Relaxed structures from a DFT study of CH3NCH adsorbed on Si-terminated NiSi2(111)

They can include metastable forms and reference structures, such as a clean host or a free molecule. Learned potentials proposed many of the starting structures, and made any amorphous part.

A slab (C2H4NNi36Si72), relaxed in rev-vdW-DF2 with the first 54 atoms held:
115
Lattice="11.5344 0 0 -5.7672 9.9891 0 0 0 27.5" pbc="T T F"
Si 0 2.22 6
Si 3.845 2.22 6
Si 7.69 2.22 6
Si -1.922 5.55 6
Si 1.922 5.55 6
Si 5.767 5.55 6
Si -3.845 8.879 6
Si 0 8.879 6
Si 3.845 8.879 6
Ni 1.922 1.11 6.785
Ni 5.767 1.11 6.785
Ni 9.612 1.11 6.785
Ni 0 4.44 6.785
Ni 3.845 4.44 6.785
Ni 7.69 4.44 6.785
Ni -1.922 7.769 6.785
Ni 1.922 7.769 6.785
Ni 5.767 7.769 6.785
Si 0 0 7.57
Si 3.845 0 7.57
Si 7.69 0 7.57
Si -1.922 3.33 7.57
Si 1.922 3.33 7.57
Si 5.767 3.33 7.57
Si -3.845 6.659 7.57
Si 0 6.659 7.57
Si 3.845 6.659 7.57
Si 1.922 1.11 9.139
Si 5.767 1.11 9.139
Si 9.612 1.11 9.139
Si 0 4.44 9.139
Si 3.845 4.44 9.139
Si 7.69 4.44 9.139
Si -1.922 7.769 9.139
Si 1.922 7.769 9.139
Si 5.767 7.769 9.139
Ni 0 0 9.924
Ni 3.845 0 9.924
Ni 7.69 0 9.924
Ni -1.922 3.33 9.924
Ni 1.922 3.33 9.924
Ni 5.767 3.33 9.924
Ni -3.845 6.659 9.924
Ni 0 6.659 9.924
Ni 3.845 6.659 9.924
Si 0 2.22 10.709
Si 3.845 2.22 10.709
Si 7.69 2.22 10.709
Si -1.922 5.55 10.709
Si 1.922 5.55 10.709
Si 5.767 5.55 10.709
Si -3.845 8.879 10.709
Si 0 8.879 10.709
Si 3.845 8.879 10.709
Si 0.036 0.003 12.27
Si -1.892 3.309 12.271
Si 1.949 3.312 12.279
Si 5.795 3.308 12.273
Si -3.819 6.641 12.274
Si 0.032 6.633 12.278
Si 3.877 6.644 12.277
Si -1.892 9.969 12.27
Si 1.958 9.973 12.275
Ni -1.896 5.523 13.047
Ni 3.9 8.879 13.045
Ni 0.024 2.217 13.096
Ni 3.877 2.19 13.065
Ni 7.721 2.2 13.06
Ni 1.957 5.523 13.066
Ni 5.798 5.525 13.059
Ni -3.816 8.868 13.057
Ni 0.034 8.859 13.055
Si -1.893 7.744 13.823
Si 5.804 7.748 13.849
Si 1.98 7.752 13.808
Si 1.948 1.095 13.867
Si 5.802 1.085 13.856
Si 9.641 1.094 13.886
Si 0.03 4.442 13.899
Si 3.88 4.407 13.853
Si 7.724 4.416 13.859
Si 7.727 2.209 15.442
Si -1.913 5.502 15.433
Si 5.817 5.509 15.434
Si 0.069 8.829 15.414
Si -3.803 8.861 15.438
Si 3.93 8.87 15.422
Si 0.01 2.208 15.487
Si 3.892 2.152 15.452
Si 1.982 5.496 15.465
Ni -1.887 7.729 16.102
Ni 2.06 7.712 16.07
Ni 5.827 1.031 16.168
Ni 1.942 1.089 16.173
Ni 9.611 1.068 16.211
Ni 3.905 4.362 16.156
Ni 7.718 4.408 16.17
Ni 0.025 4.46 16.222
Ni 5.831 7.737 16.155
Si -1.892 3.307 16.93
Si 1.953 3.309 16.909
Si 5.818 3.259 16.89
Si -3.781 6.634 16.891
Si 3.938 6.585 16.889
Si 0.063 6.745 16.931
Si -1.887 9.939 16.902
Si -5.744 9.954 16.921
Si 1.921 9.91 17.003
C 1.837 8.277 18.034
N 0.641 7.61 18.372
H 2.65 8.184 18.779
H -0.735 6.97 19.809
C 0.222 7.508 19.758
H 0.084 8.513 20.19
H 0.966 6.963 20.366

A slab (C2H4NNi36Si72), relaxed in rev-vdW-DF2 with the first 54 atoms held:
115
Lattice="11.5344 0 0 -5.7672 9.9891 0 0 0 27.5" pbc="T T F"
Si 0 2.22 6
Si 3.845 2.22 6
Si 7.69 2.22 6
Si -1.922 5.55 6
Si 1.922 5.55 6
Si 5.767 5.55 6
Si -3.845 8.879 6
Si 0 8.879 6
Si 3.845 8.879 6
Ni 1.922 1.11 6.785
Ni 5.767 1.11 6.785
Ni 9.612 1.11 6.785
Ni 0 4.44 6.785
Ni 3.845 4.44 6.785
Ni 7.69 4.44 6.785
Ni -1.922 7.769 6.785
Ni 1.922 7.769 6.785
Ni 5.767 7.769 6.785
Si 0 0 7.57
Si 3.845 0 7.57
Si 7.69 0 7.57
Si -1.922 3.33 7.57
Si 1.922 3.33 7.57
Si 5.767 3.33 7.57
Si -3.845 6.659 7.57
Si 0 6.659 7.57
Si 3.845 6.659 7.57
Si 1.922 1.11 9.139
Si 5.767 1.11 9.139
Si 9.612 1.11 9.139
Si 0 4.44 9.139
Si 3.845 4.44 9.139
Si 7.69 4.44 9.139
Si -1.922 7.769 9.139
Si 1.922 7.769 9.139
Si 5.767 7.769 9.139
Ni 0 0 9.924
Ni 3.845 0 9.924
Ni 7.69 0 9.924
Ni -1.922 3.33 9.924
Ni 1.922 3.33 9.924
Ni 5.767 3.33 9.924
Ni -3.845 6.659 9.924
Ni 0 6.659 9.924
Ni 3.845 6.659 9.924
Si 0 2.22 10.709
Si 3.845 2.22 10.709
Si 7.69 2.22 10.709
Si -1.922 5.55 10.709
Si 1.922 5.55 10.709
Si 5.767 5.55 10.709
Si -3.845 8.879 10.709
Si 0 8.879 10.709
Si 3.845 8.879 10.709
Si 0.029 0.01 12.273
Si -1.873 3.291 12.274
Si 1.971 3.318 12.28
Si 5.804 3.311 12.281
Si -3.821 6.636 12.272
Si 0.037 6.628 12.271
Si 3.883 6.646 12.278
Si -1.899 9.983 12.272
Si 1.957 9.973 12.269
Ni -1.887 5.495 13.027
Ni -3.838 8.876 13.031
Ni 0.037 8.864 13.043
Ni 0.071 2.224 13.125
Ni 3.89 2.198 13.078
Ni 7.734 2.191 13.069
Ni 1.962 5.537 13.06
Ni 5.8 5.527 13.069
Ni 3.881 8.877 13.056
Si -1.901 7.737 13.711
Si 1.964 7.754 13.839
Si 5.793 7.752 13.848
Si 1.987 1.083 13.921
Si 5.813 1.089 13.858
Si 9.672 1.103 13.865
Si 3.876 4.418 13.872
Si 7.728 4.41 13.852
Si 0.049 4.452 13.928
Si -1.895 5.476 15.412
Si -3.844 8.847 15.414
Si 0.032 8.837 15.392
Si 3.894 8.874 15.436
Si 0.122 2.237 15.521
Si 3.922 2.194 15.485
Si 7.759 2.164 15.454
Si 1.991 5.529 15.46
Si 5.823 5.514 15.456
Ni -1.952 7.688 15.931
Ni 1.965 7.758 16.134
Ni 5.837 1.044 16.163
Ni 9.727 1.11 16.172
Ni 3.903 4.413 16.176
Ni 7.731 4.371 16.162
Ni 5.785 7.738 16.16
Ni 2.048 1.056 16.259
Ni 0.065 4.505 16.279
Si -1.857 3.335 16.899
Si 5.818 3.275 16.908
Si -3.788 6.627 16.867
Si 3.873 6.642 16.883
Si -1.803 9.781 16.949
Si -5.676 9.948 16.901
Si 2.018 9.972 16.888
Si 1.993 3.314 16.969
Si -0.063 6.843 16.975
N -0.298 7.932 18.539
C -0.917 9.104 18.499
H -0.773 9.746 19.383
H 0.794 6.543 19.688
C 0.55 7.615 19.701
H 1.489 8.19 19.655
H 0.015 7.855 20.63
